Relaxed crystal structures

Li2ZnSiS4 (Pna21), relaxed in r2SCAN:
{"group": "Pna2_1", "cell": {"a": 12.918, "b": 7.79, "c": 6.176}, "sites": [["Zn", "4a", 0.1607, 0.4849, 0], ["Li", "4a", 0.1612, -0.0071, -0.0012], ["Si", "4a", 0.41, 0.2365, -0.0009], ["Li", "4a", 0.4226, 0.7401, -0.0075], ["S", "4a", 0.1623, 0.5105, 0.379], ["S", "4a", 0.1654, 0.9644, 0.3885], ["S", "4a", 0.4041, 0.234, 0.3444], ["S", "4a", 0.4337, 0.745, 0.3894]]}
